Relaxed point defects in MoTe3Ga (P3)

Each is one defect in a periodic cell, named by the atoms that it adds and removes. Nearby atoms may have rearranged, and its site needn't be the most stable one. Unless it was free, the lattice is the bulk crystal's, which may come from another functional.

Te in place of one Mo atom (Ga36Mo35Te109, charge -1, atomic moments summing to 0.9 μB), relaxed in r2SCAN+rVV10:
180
Lattice="10.6019 6.121 0 0 12.2421 0 0 0 39.6517" pbc="T T T"
Mo 1.77 1.024 0.012
Mo -0.001 4.082 0.012
Mo 3.535 4.078 0.012
Mo 7.068 4.082 0.012
Mo 1.763 7.144 0.012
Mo 5.304 7.146 0.012
Mo 8.831 7.144 0.012
Mo 0.001 10.199 0.012
Mo 3.534 10.203 0.012
Mo 7.069 10.199 0.012
Mo 5.297 13.265 0.012
Mo 8.838 13.267 0.012
Te 3.534 2.042 1.821
Te 1.771 5.096 1.81
Te 5.303 5.11 1.811
Te 0 8.163 1.822
Te 3.526 8.162 1.81
Te 7.068 8.163 1.821
Te 10.594 8.162 1.81
Te 1.769 11.231 1.811
Te 5.305 11.217 1.81
Te 8.838 11.231 1.811
Te 7.06 14.283 1.81
Te 8.839 17.338 1.811
Te 1.186 2.036 5.734
Te 4.707 4.07 5.734
Te 1.172 6.124 5.735
Te 8.24 6.124 5.736
Te 4.719 8.157 5.733
Te 1.174 10.191 5.734
Te 8.241 10.192 5.734
Te 4.706 12.245 5.735
Te 8.254 14.277 5.733
Ga 2.352 4.083 6.997
Ga 5.885 6.113 6.998
Ga 2.362 8.158 6.997
Ga 9.43 8.16 6.996
Ga 5.886 10.203 6.997
Ga 2.352 12.234 6.998
Ga 9.42 12.233 6.999
Ga 5.896 14.28 6.996
Ga 9.421 16.324 6.997
Ga 2.349 4.082 9.423
Ga 5.886 6.11 9.424
Ga 2.361 8.16 9.422
Ga 9.43 8.16 9.422
Ga 5.883 10.204 9.422
Ga 2.352 12.231 9.424
Ga 9.42 12.231 9.425
Ga 5.896 14.281 9.422
Ga 9.417 16.325 9.422
Te 1.187 2.033 10.679
Te 4.702 4.066 10.677
Te 1.174 6.127 10.679
Te 8.241 6.128 10.677
Te 4.721 8.155 10.678
Te 1.168 10.188 10.678
Te 8.236 10.187 10.677
Te 4.707 12.249 10.678
Te 8.256 14.276 10.679
Te 3.529 2.042 14.489
Te 1.774 5.086 14.501
Te 5.301 5.116 14.497
Te 3.514 8.16 14.493
Te 7.066 8.161 14.482
Te 10.585 8.164 14.5
Te 1.771 11.242 14.496
Te 5.307 11.21 14.495
Te 8.844 11.235 14.496
Te 7.047 14.282 14.495
Te 10.6 14.283 14.482
Te 8.842 17.332 14.493
Mo 1.76 1.031 16.294
Mo 0.001 4.082 16.293
Mo 3.542 4.079 16.294
Mo 7.067 4.086 16.283
Mo 1.759 7.133 16.287
Mo 8.828 7.135 16.287
Mo 5.294 7.152 16.286
Mo 0.008 10.201 16.285
Mo 3.53 10.2 16.283
Mo 7.079 10.199 16.284
Mo 5.291 13.255 16.291
Mo 8.831 13.271 16.285
Te 3.53 2.041 18.101
Te 1.771 5.098 18.098
Te 5.305 5.108 18.094
Te 3.523 8.164 18.088
Te 7.065 8.162 18.085
Te 10.589 8.162 18.097
Te 1.769 11.227 18.092
Te 5.301 11.209 18.082
Te 8.837 11.228 18.094
Te 7.063 14.289 18.082
Te 10.599 14.283 18.084
Te 8.836 17.338 18.087
Te 5.565 13.102 21.293
Te 1.588 0.939 21.547
Te 8.724 7.086 21.512
Te 1.739 7.232 21.522
Te 5.251 7.187 21.499
Te 8.875 13.222 21.542
Te 10.533 16.322 21.496
Te 0.063 4.031 21.586
Te 3.522 4.231 21.555
Te 7.11 10.165 21.564
Te 3.526 10.259 21.576
Te 7.002 16.267 21.595
Mo 1.757 5.266 23.349
Mo 6.996 8.128 23.346
Mo 3.521 8.189 23.35
Mo 10.56 14.335 23.339
Mo 5.334 5.241 23.355
Mo 10.401 8.073 23.356
Mo 1.656 11.107 23.35
Mo 5.37 11.223 23.359
Mo 8.896 11.194 23.351
Te 3.849 13.984 23.385
Mo 7.11 14.176 23.361
Mo 8.81 17.315 23.353
Te 0.066 4.034 25.126
Te 7.126 10.158 25.133
Te 3.523 10.255 25.137
Te 7.005 16.27 25.126
Te 1.564 0.935 25.177
Te 3.529 4.255 25.17
Te 8.712 7.077 25.189
Te 1.732 7.231 25.165
Te 5.245 7.2 25.201
Te 8.886 13.23 25.153
Te 10.542 16.316 25.195
Te 5.582 13.072 25.449
Te 2.361 4.086 28.947
Te 5.906 6.124 28.967
Te 2.368 8.179 28.976
Te 9.435 8.173 28.959
Te 5.89 10.212 28.955
Te 2.37 12.247 28.951
Te 9.435 12.243 28.968
Te 5.897 14.311 29
Te 9.42 16.333 28.984
Ga 1.189 2.049 30.208
Ga 4.707 4.105 30.231
Ga 1.192 6.12 30.212
Ga 8.255 6.137 30.228
Ga 4.726 8.17 30.214
Ga 1.188 10.221 30.217
Ga 8.25 10.205 30.212
Ga 4.716 12.246 30.217
Ga 8.258 14.283 30.231
Ga 1.184 2.04 32.637
Ga 1.19 6.117 32.639
Ga 4.721 8.164 32.642
Ga 1.186 10.213 32.643
Ga 8.249 10.206 32.639
Ga 4.723 12.246 32.644
Ga 4.709 4.093 32.656
Ga 8.253 6.13 32.654
Ga 8.248 14.282 32.655
Te 2.357 4.076 33.922
Te 5.897 6.133 33.92
Te 2.357 8.166 33.902
Te 9.428 8.173 33.913
Te 5.899 10.202 33.914
Te 9.438 12.247 33.909
Te 2.369 12.254 33.913
Te 5.886 14.291 33.917
Te 9.434 16.323 33.912
Te 0.004 2.041 37.864
Te 3.533 2.042 37.853
Te 1.765 5.107 37.864
Te 5.297 5.098 37.863
Te 8.833 5.107 37.864
Te -0.001 8.163 37.853
Te 3.538 8.162 37.863
Te 7.068 8.163 37.853
Te 1.763 11.219 37.863
Te 5.299 11.228 37.864
Te 8.831 11.22 37.863
Te 7.072 14.283 37.864

Te in place of one Mo atom (Ga36Mo35Te109, charge +1, atomic moments summing to 0.9 μB), loosely relaxed in r2SCAN+rVV10:
180
Lattice="10.6019 6.121 0 0 12.2421 0 0 0 39.6517" pbc="T T T"
Mo 7.237 4.2 0.038
Mo 5.459 7.248 0.029
Mo 8.864 7.167 0.017
Mo 1.602 7.291 0.001
Mo 0.001 10.224 0.008
Mo 3.575 10.198 0.015
Mo 7.111 10.184 0.02
Mo 5.338 13.063 0.016
Mo 1.76 13.209 -0.003
Mo 8.836 13.315 0.014
Te 0.04 2.086 1.801
Te 3.538 8.12 1.775
Te 1.792 11.208 1.814
Te 8.826 11.274 1.818
Te 7.018 14.347 1.779
Te 5.469 5.216 1.863
Te 8.927 5.168 1.877
Te 1.605 5.303 1.897
Te 7.157 8.191 1.89
Te 5.347 11.116 1.874
Te 3.593 14.038 1.93
Te 10.52 14.375 1.878
Te 1.187 2.005 5.718
Te 4.709 4.042 5.698
Te 1.175 6.1 5.731
Te 8.241 6.098 5.72
Te 4.723 8.13 5.696
Te 1.173 10.16 5.712
Te 8.245 10.161 5.712
Te 4.709 12.215 5.726
Te 8.252 14.248 5.707
Ga 2.363 4.049 6.972
Ga 5.88 6.086 6.966
Ga 2.373 8.138 6.971
Ga 9.429 8.132 6.974
Ga 5.889 10.167 6.972
Ga 2.349 12.204 6.974
Ga 9.414 12.208 6.975
Ga 5.893 14.259 6.97
Ga 9.419 16.293 6.971
Ga 2.353 4.05 9.399
Ga 5.88 6.083 9.393
Ga 2.365 8.132 9.397
Ga 9.429 8.133 9.398
Ga 5.884 10.171 9.398
Ga 2.35 12.205 9.398
Ga 9.416 12.209 9.399
Ga 5.89 14.255 9.396
Ga 9.417 16.289 9.398
Te 1.174 6.097 10.639
Te 8.239 6.096 10.638
Te 1.172 10.161 10.647
Te 8.24 10.163 10.649
Te 4.707 12.218 10.642
Te 1.186 2.004 10.65
Te 4.705 4.042 10.654
Te 4.721 8.124 10.652
Te 8.248 14.247 10.653
Te 3.547 2.049 14.49
Te 1.788 5.099 14.502
Te 5.323 5.124 14.501
Te 0.012 8.17 14.49
Te 3.532 8.171 14.503
Te 7.081 8.17 14.49
Te 10.6 8.17 14.503
Te 1.789 11.245 14.5
Te 5.322 11.219 14.503
Te 8.857 11.245 14.501
Te 7.066 14.292 14.503
Te 8.855 17.34 14.502
Mo 1.779 1.039 16.297
Mo 0.015 4.091 16.3
Mo 3.56 4.087 16.296
Mo 7.083 4.091 16.3
Mo 1.774 7.144 16.298
Mo 8.842 7.144 16.298
Mo 5.313 7.16 16.297
Mo 0.026 10.208 16.296
Mo 3.549 10.212 16.3
Mo 7.094 10.208 16.296
Mo 5.309 13.265 16.298
Mo 8.847 13.281 16.297
Te 0.006 2.05 18.098
Te 3.548 2.05 18.098
Te 1.788 5.103 18.097
Te 5.318 5.118 18.097
Te 0.014 8.171 18.098
Te 3.54 8.171 18.098
Te 7.082 8.17 18.099
Te 1.784 11.24 18.097
Te 5.321 11.224 18.097
Te 8.852 11.24 18.097
Te 7.074 14.292 18.098
Te 8.855 17.345 18.097
Te 1.751 1.041 21.547
Te 3.532 4.096 21.548
Te 7.057 4.097 21.544
Te 1.754 7.148 21.546
Te 8.822 7.148 21.546
Te 5.285 7.162 21.547
Te 3.523 10.218 21.545
Te 7.065 10.217 21.548
Te 10.591 10.218 21.545
Te 5.288 13.269 21.546
Te 8.819 13.283 21.547
Te 10.599 16.338 21.547
Mo 3.523 2.053 23.344
Mo 1.759 5.105 23.347
Mo 5.298 5.122 23.348
Mo 8.826 5.105 23.346
Mo 3.513 8.18 23.346
Mo 7.057 8.175 23.344
Mo 10.581 8.18 23.346
Mo 1.763 11.243 23.347
Mo 5.293 11.226 23.347
Mo 8.831 11.243 23.347
Mo 7.047 14.301 23.346
Mo 10.591 14.295 23.343
Te 1.749 1.046 25.142
Te 3.539 4.091 25.14
Te 1.752 7.142 25.14
Te 8.82 7.141 25.14
Te 5.283 7.168 25.142
Te 0.005 10.212 25.141
Te 7.073 10.213 25.141
Te 5.287 13.263 25.141
Te 8.817 13.289 25.141
Te 7.06 4.094 25.156
Te 3.525 10.215 25.156
Te 10.594 10.215 25.156
Te 2.352 4.084 28.999
Te 5.887 6.116 28.996
Te 2.354 8.163 28.999
Te 9.425 8.161 29
Te 5.881 10.2 29.007
Te 2.353 12.24 28.999
Te 9.427 12.242 29.001
Te 5.885 14.289 29
Te 9.413 16.326 29.003
Ga 1.176 2.042 30.249
Ga 1.174 10.2 30.249
Ga 8.248 10.201 30.247
Ga 4.709 4.083 30.254
Ga 1.178 6.12 30.254
Ga 8.237 6.122 30.254
Ga 4.705 8.153 30.251
Ga 4.707 12.243 30.25
Ga 8.238 14.282 30.25
Ga 1.171 2.036 32.674
Ga 4.713 4.082 32.684
Ga 1.174 6.124 32.682
Ga 8.234 6.122 32.682
Ga 4.71 8.147 32.679
Ga 1.172 10.196 32.675
Ga 8.249 10.199 32.672
Ga 4.707 12.242 32.676
Ga 8.242 14.275 32.676
Te 2.354 4.076 33.931
Te 2.352 8.164 33.945
Te 9.418 8.161 33.938
Te 5.893 10.195 33.92
Te 2.351 12.242 33.931
Te 9.421 12.243 33.941
Te 5.886 14.278 33.939
Te 9.42 16.319 33.932
Te 5.889 6.124 33.956
Te 1.563 5.326 37.703
Te 3.601 13.994 37.699
Te 0.037 2.074 37.849
Te 8.894 5.176 37.812
Te 7.149 8.191 37.808
Te 5.345 11.124 37.814
Te 10.507 14.378 37.787
Te 5.428 5.197 37.912
Te 3.563 8.117 37.911
Te 1.786 11.18 37.852
Te 8.796 11.268 37.853
Te 7.026 14.358 37.922
Te 3.073 3.815 39.607
Mo 10.547 10.247 39.644
